Relaxed structures from a DFT study of interstitial C near the interface of SiO2 on the polar faces of 4H-SiC

They can include metastable forms and reference structures, such as a clean host or a free molecule. Learned potentials proposed many of the starting structures, and made any amorphous part.

A periodic cell (C183H16O126Si240), relaxed in HSE06:
565
Lattice="10.6704 11.089 0 -11.524 11.089 0 -0.8096 0.6209 25.9901" pbc="T T T"
Si 0.592 3.668 0.328
C 1.913 2.354 0.531
C 4.063 4.638 0.539
C 3.611 15.716 0.512
C -1.15 3.047 0.649
C -6.589 12.717 0.65
C 2.729 18.712 0.634
C -4.954 6.852 0.717
C 6.146 6.861 0.722
C 3.147 7.603 0.668
C -2.828 9.017 0.713
C 8.26 9.035 0.712
C -8.792 10.573 0.747
C 10.41 11.217 0.749
C -3.563 12.124 0.747
C 4.493 12.706 0.656
C 0.528 16.386 0.733
C -1.898 6.03 0.796
C -5.799 9.811 0.786
C 5.29 9.807 0.794
C 2.303 10.535 0.778
C -0.678 11.177 0.784
C 7.497 12.119 0.769
C 1.449 13.457 0.773
C -1.514 14.13 0.806
C -4.49 14.975 0.797
C 6.57 14.968 0.797
C -2.348 17.157 0.812
C -0.254 19.386 0.806
C 0.181 8.223 0.851
Si -7.918 13.992 1.222
Si 3.188 13.977 1.241
Si 2.308 16.94 1.18
Si 2.811 5.858 1.303
Si -3.242 7.302 1.341
Si -6.232 8.082 1.339
Si -4.068 10.317 1.283
Si 7.016 10.321 1.297
Si -10.081 11.792 1.336
Si -5.78 16.216 1.321
Si 5.282 16.213 1.309
Si 1.458 19.92 1.341
Si -2.383 4.307 1.373
C 1.051 5.17 1.354
Si 4.869 8.082 1.355
Si 1.881 8.797 1.381
Si -1.118 9.469 1.397
Si -7.07 11.044 1.359
Si 4.018 11.031 1.376
Si 1.025 11.736 1.395
Si -4.928 13.258 1.362
Si 6.141 13.257 1.383
Si 0.174 14.663 1.399
Si -2.786 15.406 1.403
Si -0.662 17.679 1.441
Si -3.677 18.414 1.36
Si -1.552 20.604 1.372
Si -0.243 6.528 1.534
Si -1.893 12.44 1.514
Si 9.208 12.484 1.462
C 1.252 4.207 2.432
C 2.303 16.941 3.13
C 2.879 5.945 3.229
C -3.234 7.322 3.233
C -6.232 8.075 3.221
C 4.908 8.105 3.239
C -4.067 10.313 3.198
C 7.036 10.331 3.205
C -7.062 11.034 3.239
C -10.05 11.809 3.228
C -4.901 13.235 3.246
C -7.82 13.948 3.159
C 3.181 13.987 3.17
C -5.769 16.21 3.221
C 5.253 16.209 3.205
C -3.642 18.422 3.242
C 1.471 19.913 3.228
C -1.496 1.425 3.309
C 0.375 3.663 3.337
C -2.463 4.377 3.251
C 1.899 8.806 3.263
C -1.107 9.527 3.277
C 4.026 11.036 3.254
C 1.038 11.755 3.273
C -1.916 12.477 3.345
C 6.142 13.244 3.26
C 0.189 14.7 3.274
C -2.778 15.451 3.273
C -0.655 17.673 3.293
C -1.525 20.635 3.253
C -0.262 6.601 3.373
Si 2.535 4.166 3.757
Si -4.517 8.575 3.834
Si 6.609 8.597 3.849
Si 1.906 15.22 3.827
Si 3.993 17.44 3.829
Si 0.209 1.909 3.938
Si -0.823 4.91 3.936
Si -3.722 5.611 3.853
Si 4.526 6.392 3.89
Si 1.505 7.076 3.9
Si -1.541 7.828 3.924
Si -7.496 9.314 3.863
Si 3.607 9.311 3.885
Si 0.611 10.028 3.898
Si -2.376 10.756 3.909
Si 8.727 10.78 3.888
Si -5.352 11.52 3.863
Si 5.732 11.522 3.874
Si -8.325 12.274 3.854
Si 2.75 12.269 3.866
Si -0.215 12.986 3.931
Si -3.21 13.724 3.898
Si 7.847 13.735 3.891
Si -6.165 14.471 3.854
Si 4.861 14.482 3.856
Si -1.075 15.941 3.898
Si -4.066 16.693 3.866
Si 1.059 18.177 3.85
Si -1.94 18.913 3.888
Si 0.191 21.147 3.862
C 2.354 4.136 5.691
C -3.674 5.606 5.748
C -4.517 8.572 5.735
C 6.597 8.58 5.746
C 1.913 15.222 5.737
C 4.014 17.442 5.731
C 1.062 18.175 5.745
C 0.194 1.904 5.8
C -0.687 4.864 5.796
C 4.483 6.362 5.772
C 1.489 7.08 5.779
C -1.532 7.825 5.798
C -7.495 9.313 5.757
C 3.607 9.308 5.776
C -10.476 10.049 5.76
C 0.615 10.034 5.789
C -2.379 10.763 5.787
C 8.723 10.773 5.771
C -5.357 11.513 5.755
C 5.736 11.512 5.763
C -8.341 12.27 5.754
C 2.752 12.267 5.767
C -0.227 12.992 5.803
C -3.223 13.729 5.777
C 7.861 13.73 5.772
C -6.201 14.48 5.75
C 4.875 14.477 5.753
C -1.078 15.948 5.775
C -4.07 16.696 5.755
C -1.937 18.912 5.769
Si 0.642 3.645 6.352
Si -2.394 4.368 6.389
Si 2.773 5.85 6.381
Si -0.229 6.593 6.386
Si -3.248 7.336 6.372
Si -6.221 8.075 6.37
Si 4.896 8.084 6.394
Si -9.194 8.811 6.382
Si 1.905 8.805 6.405
Si -1.095 9.543 6.414
Si -4.088 10.283 6.398
Si 7.017 10.291 6.398
Si -7.063 11.034 6.388
Si 4.033 11.032 6.4
Si -10.043 11.77 6.401
Si 1.052 11.762 6.412
Si -1.946 12.49 6.392
Si 9.146 12.497 6.388
Si -4.935 13.232 6.381
Si 6.15 13.234 6.381
Si -7.909 13.991 6.377
Si 3.179 13.987 6.393
Si 0.212 14.724 6.385
Si -2.791 15.457 6.378
Si -5.778 16.208 6.378
Si 5.288 16.209 6.366
Si 2.328 16.942 6.384
Si -0.644 17.679 6.37
Si -3.654 18.429 6.367
Si -1.513 20.638 6.39
C 0.647 3.641 8.239
C -3.245 7.339 8.245
C 5.291 16.209 8.247
C -0.64 17.68 8.245
C -3.659 18.432 8.24
C -2.378 4.366 8.259
C 2.763 5.847 8.279
C -0.217 6.591 8.256
C -6.216 8.072 8.264
C 4.891 8.078 8.28
C -9.193 8.808 8.273
C 1.906 8.805 8.29
C -1.089 9.544 8.293
C -4.086 10.286 8.288
C 7.016 10.292 8.289
C -7.064 11.029 8.283
C 4.033 11.029 8.294
C -10.045 11.77 8.288
C 1.051 11.766 8.299
C -1.947 12.486 8.262
C 9.147 12.491 8.256
C -4.941 13.221 8.261
C 6.15 13.224 8.262
C -7.91 13.984 8.277
C 3.182 13.981 8.29
C 0.217 14.724 8.261
C -2.79 15.453 8.254
C -5.79 16.206 8.254
C 2.327 16.939 8.28
C -1.512 20.637 8.275
Si -1.055 3.117 8.841
Si -1.94 6.123 8.829
Si -4.528 14.951 8.84
Si 6.556 14.954 8.841
Si -2.36 17.212 8.825
Si 1.054 5.354 8.906
Si -4.94 6.838 8.892
Si -7.913 7.574 8.913
Si 3.191 7.573 8.919
Si 0.196 8.309 8.909
Si -2.805 9.052 8.907
Si -5.792 9.791 8.921
Si 5.311 9.796 8.929
Si -8.767 10.532 8.912
Si 2.331 10.53 8.923
Si -11.762 11.277 8.904
Si -0.665 11.274 8.915
Si -3.65 12.012 8.918
Si 7.447 12.018 8.918
Si -6.642 12.748 8.935
Si 4.453 12.749 8.944
Si -9.614 13.502 8.915
Si 1.481 13.497 8.93
Si -1.483 14.2 8.852
Si -7.487 15.703 8.916
Si 3.601 15.704 8.92
Si 0.623 16.443 8.912
Si -5.356 17.929 8.893
Si -0.23 19.4 8.896
Si -3.226 20.146 8.901
C -1.042 3.1 10.701
C -1.937 6.126 10.674
C -1.47 14.185 10.711
C -4.538 14.939 10.687
C 6.552 14.942 10.688
C -2.361 17.214 10.671
C 1.053 5.348 10.815
C -4.935 6.835 10.786
C -7.907 7.573 10.818
C 3.194 7.573 10.821
C 0.193 8.3 10.794
C -2.803 9.049 10.798
C -5.79 9.788 10.824
C 5.31 9.792 10.829
C -8.77 10.53 10.799
C 2.327 10.53 10.807
C -11.765 11.281 10.793
C -0.669 11.279 10.804
C -3.645 12.015 10.826
C 7.451 12.02 10.825
C -9.616 13.506 10.821
C 1.48 13.503 10.833
C -7.484 15.702 10.82
C 3.608 15.703 10.825
C 0.624 16.436 10.819
C -5.356 17.925 10.786
C -0.233 19.39 10.786
C -3.227 20.141 10.794
C -6.644 12.744 10.863
C 4.452 12.745 10.87
Si -2.366 4.358 11.088
Si -2.79 15.447 11.091
Si -1.509 1.433 11.45
Si -5.329 5.097 11.39
Si 2.766 5.848 11.449
Si -0.258 6.565 11.394
Si -3.218 7.303 11.387
Si -9.202 8.805 11.414
Si 1.897 8.803 11.419
Si -1.085 9.547 11.396
Si -4.078 10.283 11.438
Si 7.021 10.287 11.439
Si -10.052 11.772 11.401
Si 1.044 11.769 11.411
Si -4.918 13.256 11.449
Si -5.751 16.186 11.385
Si -0.685 17.656 11.393
Si -3.64 18.394 11.385
Si -1.51 20.638 11.39
Si 0.604 3.627 11.451
Si -6.199 8.065 11.463
Si 4.903 8.066 11.463
Si -7.077 11.003 11.476
Si 4.02 11.004 11.482
Si -1.938 12.519 11.457
Si 6.177 13.259 11.453
Si -7.923 13.995 11.494
Si 3.172 13.995 11.503
Si 0.176 14.715 11.459
Si 2.336 16.938 11.453
C -2.358 4.338 12.811
C -2.783 15.429 12.813
C -5.281 5.083 13.268
C -0.285 6.532 13.293
C -3.197 7.269 13.28
C -9.219 8.799 13.288
C 1.878 8.798 13.291
C -1.082 9.559 13.264
C -4.077 10.28 13.324
C 7.021 10.283 13.325
C -10.047 11.771 13.257
C 1.048 11.768 13.267
C -5.705 16.172 13.262
C -0.711 17.623 13.292
C -3.621 18.361 13.277
C -1.507 20.651 13.258
C -1.514 1.455 13.425
C 0.565 3.629 13.402
C 2.786 5.861 13.351
C -6.179 8.057 13.403
C 4.921 8.059 13.401
C -7.078 10.982 13.399
C 4.017 10.983 13.4
C -1.942 12.543 13.432
C -4.903 13.268 13.379
C 6.193 13.269 13.383
C 0.136 14.717 13.41
C 2.357 16.951 13.356
C -7.94 14.013 13.454
C 3.154 14.012 13.464
Si -0.904 4.794 13.838
Si -3.459 5.437 13.787
Si -1.502 7.814 13.841
Si -1.331 15.885 13.842
Si -3.885 16.528 13.786
Si -1.927 18.906 13.837
Si -2.741 2.883 13.871
Si -6.543 6.3 13.92
Si 4.557 6.301 13.914
Si 1.421 7.072 13.889
Si 0.617 10.046 13.881
Si -10.479 10.05 13.876
Si -2.369 10.775 13.929
Si 8.73 10.777 13.925
Si -3.169 13.973 13.872
Si 0.993 18.164 13.89
Si 0.225 1.877 13.986
Si 2.248 4.198 14.03
Si -4.434 8.527 13.956
Si 6.666 8.528 13.955
Si -7.543 9.217 14.031
Si 3.556 9.218 14.029
Si -5.354 11.518 13.959
Si 5.74 11.519 13.961
Si -8.363 12.239 13.956
Si 2.732 12.237 13.965
Si -0.203 12.963 13.995
Si -6.174 14.506 13.953
Si 4.92 14.506 13.96
Si 1.818 15.288 14.04
C -2.376 4.408 15.127
C -2.806 15.5 15.129
H 1.259 7.142 15.336
H 0.833 18.236 15.337
O -6.305 6.162 15.549
O 4.8 6.164 15.541
O -1.558 7.94 15.471
O -10.428 10.217 15.519
O 0.667 10.208 15.525
O -1.979 19.034 15.466
O 0.427 1.66 15.646
O 1.999 4.482 15.645
O -4.106 8.557 15.586
O 6.997 8.56 15.585
O -7.773 8.936 15.648
O 3.329 8.944 15.646
O -2.364 10.507 15.559
O 8.738 10.511 15.555
O -5.454 11.52 15.575
O 5.62 11.52 15.575
O -8.574 12.119 15.585
O 2.521 12.112 15.595
O -6.007 14.72 15.582
O 5.081 14.719 15.59
O 0 12.741 15.655
O 1.563 15.575 15.655
Si -2.611 8.996 16.122
Si -3.032 20.089 16.119
H -2.393 4.449 16.212
Si -9.997 11.634 16.211
Si 1.098 11.623 16.221
H -2.823 15.54 16.214
Si -6.331 16.006 16.508
Si 4.754 16.003 16.517
H -0.705 1.753 17.078
Si 2.408 5.137 17.075
O 2.447 6.75 17.067
Si -8.028 8.243 17.108
Si 3.083 8.242 17.101
Si -5.297 11.82 17.137
Si 5.786 11.821 17.137
H -1.121 12.845 17.08
Si 1.968 16.223 17.092
O 2.006 17.838 17.085
O -4.064 12.84 17.322
O 7.01 12.855 17.301
O -7.638 15.664 17.391
O 3.448 15.663 17.402
O -5.247 16.368 17.642
O -4.832 5.27 17.654
O -2.35 8.93 17.69
O -6.628 12.536 17.729
O -2.765 20.019 17.685
O -6.576 8.182 17.799
O 4.541 8.176 17.779
O 6.079 10.39 17.848
O -9.881 11.49 17.812
O 1.209 11.469 17.822
O 4.454 12.521 17.752
O -1.096 1.519 17.928
O -5.031 10.389 17.857
O -1.496 12.622 17.941
O -9.026 9.095 18.055
O 2.087 9.083 18.059
O 1.515 4.594 18.305
O 1.077 15.672 18.323
Si -2.909 13.221 18.383
Si 8.166 13.222 18.364
O -2.394 3.754 18.49
O -2.814 14.842 18.512
Si -5.525 9.058 18.64
Si 5.585 9.056 18.624
O -2.158 6.459 18.697
O -2.575 17.541 18.688
Si -2.714 7.966 18.929
Si -9.624 10.318 18.93
Si 1.474 10.296 18.937
Si -3.127 19.049 18.92
O -4.325 8.056 19.04
O -4.737 19.148 19.034
Si -6.957 13.298 19.122
Si 4.12 13.287 19.144
Si -5.221 5.018 19.247
O -8.515 13.693 19.242
Si -5.643 16.12 19.235
O 2.561 13.685 19.265
O -6.025 14.563 19.39
O 5.054 14.554 19.404
Si -2.404 5.047 19.466
Si -2.83 16.142 19.478
Si 1.901 3.703 19.615
Si 1.457 14.788 19.642
H -6.267 5.913 19.732
O 0.081 9.971 19.677
H -6.696 17.01 19.711
O -0.355 21.102 19.661
O -3.332 12.511 19.775
O 7.727 12.513 19.752
O 4.864 9.548 19.967
O -6.231 9.553 19.992
O 0.545 2.97 20.107
O -3.873 5.203 20.126
O -8.584 10.661 20.144
O -4.303 16.312 20.123
O 2.51 10.641 20.154
O 0.103 14.082 20.177
O -2.452 19.634 20.25
O -2.052 8.562 20.26
O -6.556 12.249 20.272
O 4.52 12.241 20.298
O -1.3 4.809 20.613
O -1.743 15.917 20.644
Si 4.056 10.744 20.661
Si -7.039 10.767 20.661
O 2.444 4.645 20.847
Si -1.001 9.641 20.831
Si -1.432 20.746 20.81
O 2.008 15.731 20.869
Si -0.492 3.539 21.219
Si 8.234 12.216 21.25
O -1.833 10.941 21.317
O 9.215 10.927 21.294
Si -2.832 12.217 21.275
Si -0.939 14.663 21.284
O -1.533 2.408 21.674
O -1.97 13.517 21.73
O 1.024 6.639 21.793
O 0.616 17.762 21.754
O -0.263 8.946 22.098
O -0.665 20.082 22.075
Si 1.657 5.191 22.164
O 4.525 10.633 22.208
O -6.59 10.691 22.216
O -4.157 11.988 22.199
O 6.912 12.014 22.186
Si 1.224 16.314 22.168
O 0.447 4.12 22.412
O -0.012 15.281 22.48
Si 0.131 7.548 22.788
Si -0.237 18.696 22.761
Si 5.612 11.512 23.044
Si -5.462 11.513 23.056
O -1.227 6.71 23.152
O -1.562 17.86 23.217
O 2.526 5.443 23.509
O 2.101 16.568 23.504
O 4.753 12.644 23.78
O -6.246 12.67 23.836
O -2.705 4.401 23.999
O 0.715 18.955 24.05
O 1.053 7.8 24.117
O -2.707 15.542 24.134
O -1.551 2 24.284
Si -1.693 5.682 24.304
O -6.045 5.985 24.327
O 3.867 8.123 24.307
O -7.166 8.195 24.293
O -4.404 8.203 24.334
O 2.292 10.031 24.341
O -8.793 10.08 24.317
O -4.946 10.606 24.278
O 6.163 10.665 24.292
O -11.121 11.367 24.321
O -8.831 12.618 24.328
O -1.772 13.113 24.345
O -7.399 14.779 24.264
O 3.664 14.768 24.251
O -6.453 17.07 24.334
O -4.894 19.343 24.306
O -2.398 10.368 24.36
O -0.02 11.239 24.354
O 2.203 12.612 24.387
O -2.814 21.436 24.358
Si -1.948 16.958 24.492
Si 3.234 16.247 24.619
Si -7.85 16.253 24.626
O -0.331 4.963 24.831
Si -5.794 7.502 24.844
Si 5.282 7.506 24.847
Si -8.676 8.541 24.773
Si 2.365 8.488 24.801
Si 7.295 9.672 24.848
Si -7.408 13.273 24.757
Si 3.645 13.265 24.754
Si -3.788 9.655 24.851
Si -9.614 11.323 24.889
Si 1.478 11.278 24.924
Si -1.479 11.619 24.912
Si 9.584 11.648 24.877
Si -2.566 3.078 24.969
Si -2.731 14.202 25.075
O -0.544 16.746 25.315
O -2.412 6.681 25.373
O -4.074 13.216 25.364
O 6.813 13.193 25.359
O -2.984 17.855 25.368
H -10.196 13.78 25.483
H -0.651 8.781 25.748
H -6.632 10.437 25.683
H 4.453 10.438 25.691
H 0.556 14.085 25.669
H -5.275 15.592 25.693
H 5.765 15.572 25.693
H -1.086 19.957 25.702
